Relaxed structures from a DFT study of interstitial F in ZrO2 (P21/c)

They can include metastable forms and reference structures, such as a clean host or a free molecule. Learned potentials proposed many of the starting structures, and made any amorphous part.

A periodic cell (FO96Zr48, charge -1), relaxed in HSE06:
145
Lattice="-4.2653 -10.3944 -5.2491 4.2653 -10.3944 5.2491 -11.1837 5.1972 5.2491" pbc="T T T"
Zr -3.256 -10.22 -3.711
O -4.886 -9.096 -2.766
O -4.535 -11.733 -2.487
O -4.466 -6.55 -2.508
O -2.551 -9.493 -1.858
O -2.596 -14.662 -1.85
O -7.754 -9.484 -1.847
O -2.6 -4.301 -1.834
Zr -6.059 -10.611 -1.531
Zr -6.04 -5.435 -1.527
Zr -3.786 -13.189 -1.093
Zr -8.987 -8.006 -1.091
Zr -3.793 -8.037 -1.119
O -12.271 -7.187 -1.023
O -2.101 -17.288 -0.791
O -7.256 -12.094 -0.787
O -7.243 -6.908 -0.791
O -2.095 -6.906 -0.795
O -2.18 -12.006 -0.577
O -0.232 -19.539 -0.145
O -5.362 -14.314 -0.134
O -0.238 -14.311 -0.126
O -10.517 -9.161 -0.114
O -5.363 -9.127 -0.136
O -0.227 -9.144 -0.102
O -10.444 -3.877 -0.143
O -5.363 -3.939 -0.116
O -0.242 -3.948 -0.13
O -4.934 -11.652 0.14
O -10.011 -6.492 0.118
O -4.905 -6.469 0.116
F -12.237 -5.377 0.447
O -3.037 -13.924 0.797
O -8.183 -8.706 0.786
O -3.027 -8.722 0.775
O -8.166 -3.506 0.797
O -3.036 -3.498 0.796
O -13.48 -3.32 0.873
Zr -1.317 -17.992 1.098
Zr -6.492 -12.772 1.105
Zr -6.491 -7.579 1.087
Zr -1.335 -7.585 1.1
Zr -11.722 -7.51 1.062
Zr -11.654 -2.388 1.1
Zr -6.482 -2.384 1.107
Zr -1.327 -2.37 1.105
Zr -1.354 -12.776 1.155
Zr -4.253 -15.383 1.536
Zr 0.906 -15.367 1.52
Zr -9.417 -10.16 1.518
Zr -4.245 -10.18 1.536
Zr 0.903 -10.176 1.538
Zr -9.412 -4.976 1.506
Zr -4.242 -4.983 1.526
Zr 0.895 -4.973 1.511
Zr -4.253 0.23 1.536
O -2.536 -16.513 1.843
O -7.698 -11.288 1.835
O -7.693 -6.098 1.831
O -2.541 -6.107 1.838
O -7.677 -0.893 1.817
O -2.562 -0.902 1.829
O -2.569 -11.317 1.924
O -13.109 -6.502 2.216
O -5.817 -14.259 2.5
O -0.658 -14.276 2.521
O -5.812 -9.063 2.494
O -0.671 -9.062 2.517
O -10.979 -9.021 2.484
O -10.989 -3.873 2.498
O -5.81 -3.871 2.508
O -0.664 -3.868 2.492
O -5.838 1.333 2.514
O -5.367 -16.922 2.75
O -10.524 -11.712 2.749
O -10.549 -6.496 2.733
O -5.36 -6.534 2.742
O -0.209 -6.533 2.749
O -10.525 -1.359 2.735
O -5.366 -11.725 2.751
O -0.21 -11.732 2.766
O -5.364 -1.336 2.755
O -8.674 -14.684 3.416
O -3.467 -14.693 3.41
O -8.654 -9.499 3.415
O -3.488 -9.484 3.432
O 1.661 -9.502 3.417
O -8.649 -4.31 3.405
O -3.483 -4.303 3.415
O -8.713 0.761 3.421
Zr -12.092 -10.596 3.719
Zr -6.939 -10.617 3.719
Zr -6.938 -5.417 3.711
Zr -1.774 -5.413 3.727
Zr -12.08 -0.224 3.719
Zr -6.944 -0.227 3.73
Zr -6.987 -15.812 3.776
Zr -1.78 -10.609 3.754
Zr -12.096 -5.483 3.778
Zr -4.671 -13.211 4.141
Zr -9.854 -8.012 4.133
Zr -9.854 -2.837 4.143
Zr -9.831 2.339 4.099
Zr -9.864 -13.189 4.156
Zr 0.47 -13.218 4.166
Zr -4.691 -8.007 4.154
Zr 0.462 -8.013 4.161
Zr -4.691 -2.817 4.153
O -8.129 -12.113 4.447
O -8.146 -6.896 4.449
O -8.129 -1.74 4.449
O -2.974 -12.086 4.488
O 2.182 -12.096 4.466
O -2.985 -6.893 4.471
O -6.268 -9.122 5.111
O -1.113 -9.117 5.148
O -6.265 -3.937 5.122
O -0.642 -11.657 5.38
O -10.973 -11.632 5.361
O -5.811 -11.647 5.364
O -10.956 -6.48 5.386
O -5.814 -6.457 5.361
O -0.657 -6.458 5.375
O -10.952 -1.277 5.369
O -5.812 -1.277 5.377
O -10.907 3.913 5.368
O -9.092 -8.683 6.026
O 1.23 -8.697 6.035
O -9.086 -3.504 6.038
O -3.94 -3.483 6.038
O -9.079 1.663 5.978
O -3.954 -8.668 6.069
Zr -7.379 -7.575 6.334
Zr -7.385 -2.38 6.345
Zr -2.241 -7.554 6.377
Zr -5.135 -10.197 6.759
Zr -5.14 -4.968 6.767
O -8.55 -11.242 7.065
O -8.577 -6.098 7.083
O -3.419 -6.037 7.066
O -8.585 -0.896 7.082
O -6.709 -9.06 7.732
O -6.719 -3.856 7.741
O -6.243 -6.531 7.981
Zr -7.801 -5.418 8.975

A periodic cell (FO96Zr48, charge -1), relaxed in DD-r2SCAN (20.6% exact exchange):
145
Lattice="-4.2734 -10.3983 -5.2344 4.2734 -10.3983 5.2344 -11.1317 5.1992 5.2344" pbc="T T T"
Zr -3.249 -10.234 -3.707
O -4.889 -9.096 -2.756
O -4.528 -11.734 -2.489
O -4.457 -6.552 -2.51
O -2.607 -14.677 -1.834
O -7.757 -9.505 -1.824
O -2.562 -9.513 -1.844
O -2.617 -4.323 -1.811
Zr -6.046 -10.606 -1.531
Zr -6.03 -5.43 -1.524
Zr -3.778 -13.181 -1.093
Zr -8.97 -8.002 -1.09
Zr -3.787 -8.034 -1.121
O -12.23 -7.195 -1.04
O -2.085 -17.31 -0.808
O -7.225 -12.115 -0.807
O -7.216 -6.928 -0.807
O -2.078 -6.928 -0.814
O -2.17 -12.015 -0.575
O -0.237 -19.547 -0.141
O -5.354 -14.316 -0.131
O -0.248 -14.314 -0.121
O -10.498 -9.161 -0.108
O -5.357 -9.128 -0.133
O -0.235 -9.147 -0.097
O -10.43 -3.881 -0.137
O -5.359 -3.94 -0.11
O -0.25 -3.948 -0.127
O -4.914 -11.651 0.131
O -9.992 -6.483 0.113
O -4.885 -6.468 0.107
F -12.245 -5.38 0.438
O -3.042 -13.908 0.813
O -8.176 -8.683 0.802
O -3.031 -8.705 0.787
O -8.163 -3.479 0.816
O -3.042 -3.476 0.81
O -13.45 -3.305 0.883
Zr -1.307 -18.004 1.094
Zr -6.47 -12.779 1.098
Zr -6.468 -7.585 1.082
Zr -1.327 -7.59 1.095
Zr -11.684 -7.521 1.059
Zr -11.62 -2.394 1.093
Zr -6.461 -2.387 1.103
Zr -1.319 -2.373 1.1
Zr -1.346 -12.783 1.155
Zr -4.238 -15.391 1.532
Zr 0.907 -15.376 1.514
Zr -9.387 -10.167 1.511
Zr -4.23 -10.187 1.53
Zr 0.904 -10.181 1.534
Zr -9.382 -4.98 1.501
Zr -4.228 -4.988 1.519
Zr 0.896 -4.976 1.502
Zr -4.239 0.228 1.53
O -2.509 -16.498 1.82
O -7.655 -11.268 1.809
O -7.65 -6.074 1.805
O -2.513 -6.086 1.813
O -7.633 -0.864 1.788
O -2.535 -0.878 1.802
O -2.542 -11.297 1.907
O -13.062 -6.516 2.219
O -5.802 -14.261 2.498
O -0.654 -14.278 2.521
O -5.795 -9.063 2.491
O -0.669 -9.06 2.516
O -10.947 -9.022 2.481
O -10.963 -3.878 2.492
O -5.793 -3.868 2.505
O -0.66 -3.864 2.488
O -5.821 1.339 2.512
O -5.339 -16.927 2.737
O -10.479 -11.716 2.732
O -5.336 -11.73 2.735
O -10.504 -6.5 2.717
O -5.33 -6.536 2.725
O -0.192 -6.533 2.734
O -10.48 -1.363 2.717
O -5.335 -1.335 2.739
O -0.193 -11.735 2.753
O -8.653 -14.701 3.412
O -3.463 -14.718 3.42
O -8.636 -9.525 3.424
O -3.485 -9.507 3.443
O 1.653 -9.523 3.425
O -8.632 -4.333 3.416
O -3.477 -4.323 3.422
O -8.693 0.744 3.425
Zr -12.043 -10.592 3.706
Zr -6.907 -10.614 3.706
Zr -1.763 -10.606 3.746
Zr -6.905 -5.411 3.699
Zr -1.755 -5.406 3.715
Zr -12.031 -0.217 3.706
Zr -6.913 -0.217 3.717
Zr -6.958 -15.808 3.76
Zr -12.044 -5.48 3.77
Zr -9.824 -13.187 4.141
Zr -4.649 -13.209 4.128
Zr -9.813 -8.009 4.121
Zr -4.666 -8.002 4.14
Zr 0.473 -8.007 4.148
Zr -9.814 -2.831 4.129
Zr -4.665 -2.809 4.138
Zr -9.788 2.348 4.083
Zr 0.482 -13.216 4.153
O -8.076 -12.137 4.415
O 2.207 -12.12 4.432
O -8.091 -6.921 4.414
O -2.946 -6.914 4.438
O -8.076 -1.76 4.413
O -2.934 -12.114 4.455
O -6.24 -9.126 5.101
O -1.1 -9.119 5.14
O -6.237 -3.937 5.111
O -10.916 -11.632 5.337
O -5.769 -11.649 5.34
O -5.773 -6.454 5.336
O -10.895 -1.273 5.345
O -10.847 3.915 5.345
O -0.615 -11.656 5.358
O -10.896 -6.479 5.366
O -0.63 -6.455 5.353
O -5.771 -1.271 5.352
O -9.061 -8.662 6.028
O 1.234 -8.676 6.035
O -9.056 -3.479 6.039
O -3.923 -3.458 6.033
O -9.04 1.676 5.963
O -3.94 -8.645 6.071
Zr -7.334 -7.581 6.315
Zr -7.341 -2.383 6.325
Zr -2.213 -7.559 6.359
Zr -5.098 -10.204 6.736
Zr -5.104 -4.97 6.743
O -8.484 -11.223 7.023
O -8.511 -6.074 7.042
O -3.369 -6.014 7.024
O -8.52 -0.873 7.043
O -6.669 -9.059 7.714
O -6.681 -3.852 7.722
O -6.19 -6.532 7.949
Zr -7.745 -5.413 8.948

A periodic cell (FO96Zr48, charge -1), relaxed in r2SCAN:
145
Lattice="-4.2817 -10.4501 -5.2588 4.2817 -10.4501 5.2588 -11.1779 5.2251 5.2588" pbc="T T T"
Zr -3.258 -10.28 -3.725
O -4.905 -9.142 -2.771
O -4.539 -11.794 -2.498
O -4.466 -6.586 -2.52
O -2.614 -14.752 -1.838
O -7.783 -9.555 -1.829
O -2.569 -9.563 -1.847
O -2.624 -4.348 -1.815
Zr -6.065 -10.663 -1.535
Zr -6.048 -5.462 -1.529
Zr -3.794 -13.253 -1.099
Zr -3.801 -8.079 -1.128
Zr -9.003 -8.046 -1.098
O -12.273 -7.232 -1.05
O -2.091 -17.399 -0.817
O -7.249 -12.179 -0.815
O -7.24 -6.967 -0.815
O -2.084 -6.965 -0.821
O -2.176 -12.08 -0.582
O -0.239 -19.646 -0.142
O -5.376 -14.389 -0.133
O -0.251 -14.386 -0.123
O -10.539 -9.208 -0.111
O -5.379 -9.174 -0.135
O -0.239 -9.193 -0.099
O -5.381 -3.961 -0.112
O -0.255 -3.969 -0.128
O -10.468 -3.899 -0.141
O -4.929 -11.708 0.134
O -10.023 -6.515 0.113
O -4.9 -6.499 0.108
F -12.286 -5.408 0.44
O -3.054 -13.974 0.824
O -8.207 -8.724 0.811
O -3.043 -8.745 0.796
O -8.193 -3.492 0.825
O -3.054 -3.49 0.818
O -13.497 -3.321 0.89
Zr -1.311 -18.089 1.101
Zr -6.493 -12.838 1.106
Zr -11.727 -7.552 1.065
Zr -6.491 -7.618 1.089
Zr -1.331 -7.623 1.102
Zr -11.66 -2.401 1.101
Zr -6.483 -2.394 1.11
Zr -1.324 -2.38 1.107
Zr -1.35 -12.841 1.163
Zr -4.257 -15.464 1.536
Zr 0.906 -15.448 1.519
Zr -9.425 -10.213 1.516
Zr -4.249 -10.232 1.536
Zr 0.903 -10.227 1.539
Zr -9.419 -5 1.505
Zr -4.247 -5.008 1.524
Zr 0.894 -4.997 1.507
Zr -4.258 0.234 1.535
O -2.52 -16.578 1.824
O -7.685 -11.322 1.814
O -7.679 -6.101 1.808
O -2.524 -6.113 1.817
O -7.662 -0.865 1.792
O -2.546 -0.879 1.806
O -2.552 -11.349 1.91
O -13.114 -6.548 2.226
O -5.829 -14.332 2.508
O -0.663 -14.349 2.531
O -10.992 -9.065 2.49
O -5.823 -9.107 2.501
O -0.678 -9.104 2.526
O -11.008 -3.896 2.502
O -5.82 -3.887 2.515
O -0.669 -3.883 2.498
O -5.848 1.346 2.522
O -10.516 -11.775 2.746
O -5.355 -11.789 2.75
O -5.349 -6.569 2.739
O -0.192 -6.566 2.748
O -10.542 -6.532 2.731
O -10.517 -1.37 2.731
O -5.359 -17.011 2.75
O -0.193 -11.794 2.767
O -5.354 -1.342 2.753
O -8.686 -14.774 3.429
O -3.481 -14.796 3.442
O -8.671 -9.575 3.445
O 1.654 -9.573 3.446
O -8.667 -4.358 3.436
O -3.494 -4.348 3.442
O -8.728 0.745 3.445
O -3.502 -9.558 3.464
Zr -6.934 -10.671 3.726
Zr -12.089 -10.649 3.726
Zr -6.933 -5.443 3.718
Zr -1.764 -5.438 3.734
Zr -12.076 -0.223 3.726
Zr -6.94 -0.223 3.737
Zr -6.985 -15.89 3.778
Zr -1.771 -10.663 3.765
Zr -12.089 -5.512 3.789
Zr -4.671 -13.279 4.144
Zr -9.855 -8.053 4.137
Zr -9.856 -2.85 4.146
Zr -9.83 2.356 4.1
Zr -9.866 -13.257 4.158
Zr 0.476 -13.287 4.17
Zr 0.468 -8.052 4.165
Zr -4.69 -8.046 4.157
Zr -4.689 -2.828 4.155
O -8.111 -12.2 4.432
O 2.208 -12.183 4.449
O -8.125 -6.958 4.43
O -8.11 -1.772 4.429
O -2.949 -12.178 4.471
O -2.962 -6.951 4.454
O -6.272 -9.172 5.124
O -6.27 -3.957 5.133
O -1.114 -9.164 5.163
O -10.957 -11.689 5.364
O -5.793 -11.706 5.366
O -0.621 -11.713 5.385
O -10.938 -6.51 5.393
O -5.797 -6.486 5.362
O -0.636 -6.487 5.379
O -10.937 -1.279 5.371
O -5.795 -1.277 5.379
O -10.891 3.935 5.372
O -9.08 1.687 5.994
O -9.1 -8.702 6.06
O -3.962 -8.685 6.103
O 1.231 -8.716 6.067
O -9.096 -3.493 6.071
O -3.945 -3.474 6.065
Zr -7.367 -7.613 6.346
Zr -2.227 -7.593 6.39
Zr -7.373 -2.39 6.357
Zr -5.126 -10.249 6.766
Zr -5.133 -4.99 6.772
O -8.523 -11.276 7.051
O -8.55 -6.101 7.07
O -3.391 -6.042 7.052
O -8.56 -0.874 7.071
O -6.706 -9.103 7.749
O -6.718 -3.87 7.757
O -6.218 -6.564 7.988
Zr -7.782 -5.444 8.993
